Relaxed structures from a DFT study of Cl on O's site next to interstitial H in Al2O3 (R-3c)

They can include metastable forms, forms that only their symmetry keeps from distorting, and reference structures, such as a clean host or a free molecule. Many lattices were held, and may come from another functional. Learned potentials proposed many of the starting structures, and made any amorphous part.

A supercell with the defect (32 Al, 1 Cl, 1 H and 47 O atoms), relaxed in r2SCAN:
81
Lattice="4.7596 8.2438 0 9.5191 0 0 4.7596 -2.7479 -8.6642" pbc="T T T"
Al 9.6 0.042 -8.41
Al 14.264 0.012 -8.412
Al 11.993 4.017 -8.388
Al 16.655 4.134 -8.418
O 10.451 -1.363 -7.555
O 5.733 -1.331 -7.584
O 12.639 -0.118 -7.56
O 10.266 1.532 -7.598
O 15.026 1.483 -7.579
O 12.85 2.696 -7.562
O 8.069 2.767 -7.592
O 10.279 4.025 -7.605
O 15.003 3.984 -7.594
O 12.639 5.625 -7.579
O 17.399 5.605 -7.577
O 7.946 -0.042 -7.525
Al 9.539 5.51 -6.771
Al 14.289 5.483 -6.768
Al 7.145 1.41 -6.724
Al 11.899 1.355 -6.738
Al 14.274 2.737 -6.256
Al 9.528 2.761 -6.276
Al 7.133 -1.387 -6.208
Al 11.905 -1.395 -6.071
O 4.17 -1.487 -5.485
O 11.097 0.215 -5.481
O 15.668 5.356 -5.489
O 8.785 -1.497 -5.433
O 6.41 0.12 -5.419
O 8.578 1.401 -5.424
O 13.349 1.367 -5.41
O 6.397 2.622 -5.415
O 11.169 2.658 -5.423
O 8.793 4.232 -5.435
O 13.513 4.206 -5.423
O 11 5.47 -5.419
Al 4.766 0.008 -4.566
Al 9.488 0.012 -4.642
Al 7.14 4.088 -4.576
Al 11.892 4.104 -4.573
H 11.886 -1.404 -4.43
Al 7.093 1.389 -4.106
Al 11.875 1.4 -4.111
Al 9.546 5.467 -4.134
Al 14.231 5.461 -4.13
O 7.924 -0.023 -3.306
O 10.172 1.269 -3.289
O 5.676 4.129 -3.25
O 10.441 4.104 -3.257
O 12.594 5.372 -3.262
O 10.2 6.969 -3.251
O 14.823 6.986 -3.254
O 3.339 0.092 -3.217
O 5.482 1.274 -3.236
O 7.846 2.826 -3.248
O 12.618 2.857 -3.238
O 7.952 5.24 -3.222
Al 7.118 6.792 -2.882
Al 4.763 2.755 -2.398
Al 9.499 2.763 -2.41
Al 11.808 6.822 -2.409
Al 9.203 0.024 -2.071
Al 4.729 0.003 -1.887
Al 7.145 4.119 -1.902
Al 11.905 4.123 -1.942
Cl 1.618 -0.011 -1.165
O 6.394 -0.109 -1.069
O 8.742 1.497 -1.095
O 6.23 2.757 -1.06
O 10.986 2.79 -1.062
O 4.035 4.024 -1.089
O 8.799 3.993 -1.066
O 6.414 5.605 -1.102
O 11.168 5.595 -1.098
O 13.301 6.873 -1.1
O 4.058 1.531 -1.041
O 8.63 6.858 -1.041
Al 4.767 5.521 -0.272
Al 9.55 5.482 -0.252
Al 7.13 1.374 -0.165
Al 2.497 1.62 -0.094

A supercell with the defect (32 Al, 1 Cl, 1 H and 47 O atoms), relaxed in HSE06:
81
Lattice="4.7596 8.2438 0 9.5191 0 0 4.7596 -2.7479 -8.6642" pbc="T T T"
Al 9.601 0.042 -8.409
Al 14.265 0.013 -8.411
Al 11.994 4.016 -8.386
Al 16.655 4.134 -8.417
O 10.452 -1.363 -7.556
O 5.733 -1.33 -7.584
O 12.639 -0.118 -7.56
O 10.266 1.532 -7.598
O 15.027 1.484 -7.578
O 12.851 2.695 -7.561
O 8.07 2.767 -7.591
O 10.279 4.025 -7.605
O 15.003 3.984 -7.594
O 12.639 5.626 -7.579
O 17.399 5.606 -7.577
O 7.947 -0.041 -7.525
Al 9.54 5.51 -6.773
Al 14.289 5.484 -6.77
Al 7.146 1.411 -6.725
Al 11.9 1.354 -6.738
Al 14.274 2.737 -6.255
Al 9.528 2.761 -6.275
Al 7.133 -1.387 -6.205
Al 11.905 -1.395 -6.075
O 4.17 -1.488 -5.486
O 11.098 0.215 -5.481
O 15.667 5.357 -5.49
O 8.784 -1.496 -5.433
O 6.41 0.12 -5.419
O 8.578 1.401 -5.424
O 13.349 1.367 -5.41
O 6.397 2.622 -5.414
O 11.169 2.657 -5.422
O 8.793 4.232 -5.435
O 13.513 4.207 -5.423
O 10.999 5.47 -5.418
Al 4.765 0.008 -4.566
Al 9.489 0.012 -4.644
Al 7.139 4.088 -4.577
Al 11.893 4.104 -4.574
H 11.886 -1.406 -4.433
Al 7.092 1.389 -4.104
Al 11.874 1.4 -4.11
Al 9.546 5.466 -4.134
Al 14.231 5.462 -4.13
O 7.923 -0.023 -3.306
O 10.171 1.269 -3.289
O 5.676 4.13 -3.25
O 10.441 4.104 -3.257
O 12.593 5.372 -3.262
O 10.199 6.968 -3.251
O 14.823 6.986 -3.254
O 3.338 0.091 -3.216
O 5.481 1.273 -3.236
O 7.845 2.826 -3.248
O 12.618 2.857 -3.238
O 7.951 5.24 -3.221
Al 7.118 6.791 -2.885
Al 4.763 2.755 -2.399
Al 9.498 2.763 -2.412
Al 11.806 6.821 -2.41
Al 9.199 0.025 -2.071
Al 4.727 0.003 -1.885
Al 7.145 4.12 -1.899
Al 11.906 4.122 -1.941
Cl 1.619 -0.011 -1.165
O 6.394 -0.11 -1.069
O 8.742 1.497 -1.096
O 6.23 2.757 -1.06
O 10.987 2.791 -1.062
O 4.035 4.024 -1.089
O 8.799 3.993 -1.066
O 6.415 5.606 -1.102
O 11.168 5.595 -1.099
O 13.3 6.873 -1.099
O 4.059 1.532 -1.04
O 8.629 6.857 -1.04
Al 4.768 5.521 -0.273
Al 9.551 5.483 -0.253
Al 7.13 1.374 -0.167
Al 2.499 1.623 -0.094

A supercell with the defect (32 Al, 1 Cl, 1 H and 47 O atoms), relaxed in PBEsol:
81
Lattice="4.7596 8.2438 0 9.5191 0 0 4.7596 -2.7479 -8.6642" pbc="T T T"
Al 9.6 0.043 -8.407
Al 14.263 0.01 -8.409
Al 11.989 4.023 -8.384
Al 16.652 4.133 -8.416
O 10.452 -1.363 -7.553
O 5.734 -1.331 -7.585
O 12.636 -0.122 -7.556
O 10.268 1.538 -7.603
O 15.025 1.485 -7.579
O 12.851 2.695 -7.567
O 8.071 2.766 -7.593
O 10.278 4.025 -7.609
O 14.996 3.984 -7.601
O 12.635 5.628 -7.583
O 17.396 5.606 -7.575
O 7.95 -0.042 -7.516
Al 9.54 5.51 -6.776
Al 14.285 5.483 -6.77
Al 7.144 1.412 -6.726
Al 11.9 1.356 -6.739
Al 14.274 2.737 -6.255
Al 9.527 2.759 -6.275
Al 7.132 -1.384 -6.204
Al 11.905 -1.396 -6.076
O 4.172 -1.486 -5.488
O 11.096 0.213 -5.481
O 15.668 5.353 -5.493
O 8.787 -1.501 -5.433
O 6.407 0.123 -5.421
O 8.577 1.402 -5.422
O 13.346 1.368 -5.41
O 6.397 2.624 -5.416
O 11.169 2.655 -5.425
O 8.794 4.234 -5.438
O 13.514 4.208 -5.427
O 10.999 5.469 -5.421
Al 4.761 0.009 -4.566
Al 9.488 0.008 -4.64
Al 7.144 4.091 -4.577
Al 11.894 4.103 -4.575
H 16.647 6.832 -4.416
Al 7.092 1.389 -4.106
Al 11.871 1.394 -4.106
Al 9.546 5.468 -4.135
Al 14.238 5.465 -4.127
O 7.921 -0.028 -3.314
O 10.169 1.268 -3.287
O 10.445 4.104 -3.258
O 12.596 5.371 -3.263
O 10.197 6.971 -3.252
O 3.338 0.097 -3.209
O 5.481 1.273 -3.236
O 7.845 2.823 -3.246
O 12.618 2.857 -3.239
O 5.68 4.13 -3.249
O 7.962 5.227 -3.215
O 14.821 6.989 -3.244
Al 7.127 6.78 -2.843
Al 4.763 2.755 -2.401
Al 9.5 2.764 -2.412
Al 11.807 6.821 -2.414
Al 9.199 0.026 -2.069
Al 4.728 0.007 -1.888
Al 7.146 4.113 -1.901
Al 11.905 4.122 -1.941
Cl 1.616 -0.005 -1.165
O 6.395 -0.11 -1.072
O 8.743 1.498 -1.092
O 6.23 2.755 -1.06
O 10.984 2.79 -1.063
O 4.036 4.022 -1.088
O 8.798 3.989 -1.063
O 6.416 5.616 -1.116
O 11.167 5.595 -1.099
O 8.615 6.856 -1.058
O 13.298 6.873 -1.098
O 4.061 1.532 -1.039
Al 4.767 5.524 -0.277
Al 9.545 5.482 -0.257
Al 7.128 1.372 -0.168
Al 2.499 1.623 -0.095

A supercell with the defect (32 Al, 1 Cl, 1 H and 47 O atoms), relaxed in RPBE:
81
Lattice="4.7596 8.2438 0 9.5191 0 0 4.7596 -2.7479 -8.6642" pbc="T T T"
Al 9.601 0.042 -8.407
Al 14.263 0.01 -8.409
Al 11.989 4.023 -8.388
Al 16.653 4.133 -8.416
O 10.448 -1.363 -7.553
O 5.73 -1.331 -7.586
O 12.639 -0.119 -7.555
O 10.27 1.534 -7.603
O 15.027 1.481 -7.579
O 12.846 2.695 -7.568
O 8.066 2.766 -7.592
O 10.28 4.029 -7.61
O 14.999 3.987 -7.601
O 12.637 5.622 -7.585
O 17.397 5.602 -7.574
O 7.952 -0.04 -7.518
Al 9.539 5.51 -6.777
Al 14.286 5.483 -6.771
Al 7.144 1.412 -6.726
Al 11.9 1.355 -6.739
Al 14.274 2.737 -6.256
Al 9.527 2.76 -6.275
Al 7.132 -1.385 -6.204
Al 11.905 -1.396 -6.067
O 4.171 -1.482 -5.488
O 11.094 0.21 -5.481
O 15.672 5.352 -5.493
O 8.785 -1.497 -5.433
O 6.406 0.119 -5.421
O 8.581 1.403 -5.422
O 13.35 1.368 -5.411
O 6.395 2.628 -5.415
O 11.167 2.659 -5.425
O 8.792 4.231 -5.438
O 13.513 4.204 -5.427
O 11.003 5.469 -5.421
Al 4.762 0.01 -4.566
Al 9.487 0.008 -4.639
Al 7.144 4.09 -4.576
Al 11.895 4.103 -4.575
H 16.647 6.831 -4.416
Al 7.093 1.39 -4.106
Al 11.871 1.396 -4.106
Al 9.547 5.469 -4.135
Al 14.238 5.463 -4.127
O 7.919 -0.028 -3.312
O 10.172 1.272 -3.288
O 10.441 4.104 -3.258
O 12.598 5.375 -3.263
O 10.199 6.968 -3.252
O 3.334 0.098 -3.21
O 5.484 1.276 -3.236
O 7.848 2.82 -3.245
O 12.621 2.854 -3.239
O 5.676 4.13 -3.249
O 7.964 5.233 -3.214
O 14.824 6.984 -3.244
Al 7.126 6.783 -2.854
Al 4.763 2.755 -2.4
Al 9.5 2.764 -2.411
Al 11.807 6.821 -2.412
Al 9.2 0.026 -2.069
Al 4.728 0.005 -1.887
Al 7.145 4.115 -1.9
Al 11.906 4.122 -1.941
Cl 1.615 -0.004 -1.166
O 6.393 -0.106 -1.071
O 8.741 1.495 -1.091
O 6.234 2.755 -1.06
O 10.987 2.79 -1.064
O 4.034 4.025 -1.088
O 8.795 3.993 -1.063
O 6.413 5.613 -1.115
O 11.165 5.592 -1.099
O 8.618 6.855 -1.06
O 13.303 6.873 -1.097
O 4.059 1.527 -1.04
Al 4.768 5.523 -0.277
Al 9.545 5.482 -0.257
Al 7.128 1.372 -0.165
Al 2.498 1.621 -0.095
